Relaxed structures from a DFT study of a regular Si-O bond near the interface of amorphous SiO2 on amorphous InGaZnO4

They can include metastable forms and reference structures, such as a clean host or a free molecule. Learned potentials proposed many of the starting structures, and made any amorphous part.

A reaction's end (Ga20H2In20O150Si35Zn20), relaxed in HSE06:
247
Lattice="11 0 0 0 11 0 0 0 26.3236" pbc="T T T"
Si 9.308 10.08 0.078
O 7.617 9.975 0.157
O 9.753 0.552 0.381
O 6.716 1.911 0.424
O 1.541 7.516 0.525
Zn 8.843 2.147 0.614
O 4.631 3.774 0.574
Zn 0.434 5.818 0.588
Ga 6.271 0.169 0.694
O 2.16 2.52 0.719
O 2.155 10.479 0.811
In 5.378 5.814 0.906
O 9.529 6.057 0.998
O 6.648 7.456 1.111
O 9.989 9.053 1.159
In 8.618 7.604 1.882
Ga 0.908 8.733 1.927
Zn 2.979 3.9 1.976
In 1.903 1.03 2.191
O 9.046 3.244 2.174
O 1.046 4.762 2.195
O 6.023 10.79 2.446
O 4.295 5.442 2.661
Zn 4.587 9.41 2.712
O 2.687 8.489 2.844
Ga 10.673 3.646 2.871
O 5.966 2.87 3.143
O 10.952 7.51 3.105
O 0.736 10.284 3.115
O 0.445 2.045 3.303
O 3.118 2.547 3.422
O 3.497 10.956 3.351
Zn 7.844 2.558 3.482
O 8.156 8.574 3.638
Zn 3.638 7.016 3.747
Ga 5.538 4.538 3.767
Zn 7.405 10.327 3.801
O 7 5.637 3.92
Zn 0.789 5.931 3.911
In 5.026 1.233 3.979
O 8.561 0.85 4.187
O 5.112 8.242 4.238
Ga 2.224 9.876 4.164
O 10.328 4.578 4.488
In 10.637 0.639 4.615
Zn 6.827 7.436 4.808
In 9.935 8.185 4.796
O 2.402 6.179 4.957
Ga 2.536 2.231 5.153
O 6.158 10.914 5.216
O 1.735 0.579 5.39
O 4.74 4.599 5.427
In 8.35 4.99 5.444
O 7.326 3.143 5.472
O 2.596 9.039 5.72
O 10.482 9.887 5.718
O 8.566 7.006 5.835
O 4.245 1.93 5.876
Zn 5.037 9.369 5.927
O 0.184 7.074 6.149
O 1.863 3.596 6.225
In 7.967 1.261 6.284
O 10.131 1.898 6.261
Zn 10.872 3.707 6.277
Ga 3.141 4.998 6.281
Ga 1.895 7.553 6.556
Ga 5.639 3.496 6.657
O 6.222 7.992 6.875
O 9.503 4.839 7.281
In 1.985 10.525 7.261
O 6.702 4.87 7.445
O 6.143 1.819 7.486
O 2.975 6.372 7.48
O 4.226 10.203 7.516
O 8.113 10.569 7.49
Ga 4.478 1.022 7.615
Ga 10.05 6.668 7.568
Zn 10.002 9.897 7.599
Ga 7.504 8.865 7.85
O 4.033 3.928 7.905
O 2.731 1.327 8.17
Zn 5.772 6.6 8.199
O 1.629 8.651 8.221
Zn 10.405 1.728 8.298
O 9.207 8.18 8.265
O 0.299 0.021 8.437
O 8.511 2.259 8.36
Ga 2.427 3.085 8.507
Ga 7.99 4.06 8.544
O 0.594 3.308 8.758
O 0.383 6.215 8.863
Ga 6.843 1.423 9.212
O 4.407 7.688 9.404
In 2.35 6.995 9.453
O 5.033 0.769 9.604
O 6.806 9.063 9.559
Ga 10.79 4.705 9.699
In 4.718 9.69 9.662
O 6.619 3.246 9.809
Zn 4.888 4.213 9.833
O 8.95 4.852 9.915
O 6.345 5.96 10.008
Zn 0.97 9.652 9.983
O 3.14 3.128 10.3
O 7.689 0.64 10.636
O 2.846 10.204 10.659
O 3.629 5.687 10.772
In 8.391 9.606 10.77
O 10.345 10.268 10.876
In 3.172 1.184 10.993
Ga 5.053 6.921 11.074
O 1.443 7.989 11.14
Ga 7.848 5.817 11.242
O 9.82 2.396 11.405
O 0.499 4.956 11.393
In 7.782 2.577 11.497
Zn 2.391 4.404 11.598
O 9.019 7.241 11.587
Ga 10.643 0.825 11.845
O 1.328 1.511 12.023
O 4.694 8.606 12.002
O 6.405 6.597 12.391
In 0.099 6.914 12.356
O 5.964 2.543 12.489
O 8.056 4.397 12.506
Zn 10.241 3.916 12.603
O 7.541 9.507 12.653
In 2.692 8.845 12.764
O 3.696 1.333 13.053
H 6.207 6.214 13.27
O 9.942 0.058 13.445
Zn 8.443 7.941 13.392
O 2.44 4.205 13.531
H 4.291 5.856 13.489
O 2.046 6.878 13.538
Ga 5.767 9.223 13.467
O 5.95 0.126 13.638
Si 5.212 1.577 13.579
Zn 7.93 0.166 13.664
O 10.22 5.568 13.745
O 10.318 8.391 13.694
O 1.356 10.065 13.762
In 1.905 2.136 13.966
O 10.854 2.769 14.141
Si 2.969 5.656 14.096
O 8.253 2.036 14.177
Si 10.822 9.85 14.16
In 6.843 3.721 14.259
O 4.118 9.206 14.509
O 6.849 8.139 14.669
O 5.351 2.448 14.91
O 6.341 5.571 14.864
Si 9.559 2.509 15.044
Si 9.754 5.454 15.266
O 8.986 4.003 15.507
O 8.664 6.595 15.625
Si 7.039 6.813 15.593
O 3.187 5.662 15.696
O 10.369 10.012 15.725
O 2.142 1.968 15.929
Si 4.11 9.676 16.073
O 0.039 5.507 16.213
O 9.854 1.545 16.29
O 5.411 10.607 16.3
O 2.792 10.482 16.522
O 7.935 10.833 16.534
Si 9.545 10.997 16.695
Si 2.489 0.974 17.113
O 4.44 3.792 17.115
O 6.531 7.016 17.097
O 4.29 8.419 17.057
Si 3.474 5.072 17.168
Si 6.528 0.205 17.276
O 6.328 1.803 17.462
Si 0.531 5.411 17.731
O 2.011 4.763 17.812
Si 5.196 7.409 17.915
O 3.785 1.429 17.988
Si 4.958 2.529 17.97
O 4.254 6.121 18.127
O 1.285 0.919 18.19
O 9.973 10.715 18.215
O 0.561 6.932 18.292
O 10.476 4.524 18.572
O 6.463 10.528 18.744
Si 10.968 0.678 19.059
O 10.102 2.018 19.324
O 5.747 8.059 19.3
O 5.313 3.057 19.462
O 2.575 8.104 19.594
Si 1.141 7.364 19.723
Si 10.295 3.526 19.825
Si 5.856 9.579 19.89
O 4.327 9.929 20.314
O 0.358 0.015 20.466
O 3.092 3.978 20.506
O 0.153 8.386 20.489
O 1.34 6.025 20.59
O 0.615 3.525 20.738
Si 4.673 3.809 20.718
O 9.041 4.016 20.734
O 5.257 5.31 20.896
Si 3.323 8.795 20.859
Si 1.746 4.574 21.133
O 6.705 9.744 21.243
Si 0.62 9.695 21.337
O 4.053 7.625 21.717
O 2.181 9.524 21.737
O 4.935 2.962 22.062
Si 5.008 6.377 22.08
Si 8.78 3.921 22.323
O 6.47 6.929 22.429
O 7.505 2.994 22.608
O 1.881 4.744 22.724
O 10.815 9.798 22.708
O 8.895 8.009 22.832
Si 6.742 10.328 22.768
O 6.053 0.785 22.887
Si 6.073 2.38 23.037
O 10.128 3.398 23.034
O 8.518 5.383 23.02
O 8.323 10.574 23.071
Si 7.847 6.858 23.223
O 4.348 5.564 23.342
Si 9.422 9.447 23.395
O 6.096 9.317 23.821
Si 2.897 5.08 23.915
O 5.723 2.83 24.552
Si 10.553 3.452 24.598
O 2.353 6.369 24.743
O 0.723 2.371 24.835
O 2.95 3.718 24.799
O 7.583 6.913 24.827
O 9.678 9.4 24.978
O 2.973 0.946 25.095
O 2.814 9.108 25.072
O 10.88 4.946 25.176
Si 2.235 2.384 25.429
O 9.126 3.192 25.357
In 6.187 8.452 25.63
In 8.687 5.271 25.662
Si 2.739 7.607 25.717
Si 3.158 10.505 25.87
Si 5.928 3.214 26.106
O 4.291 7.309 26.193
O 6.845 4.563 26.287
O 4.766 10.331 26.3
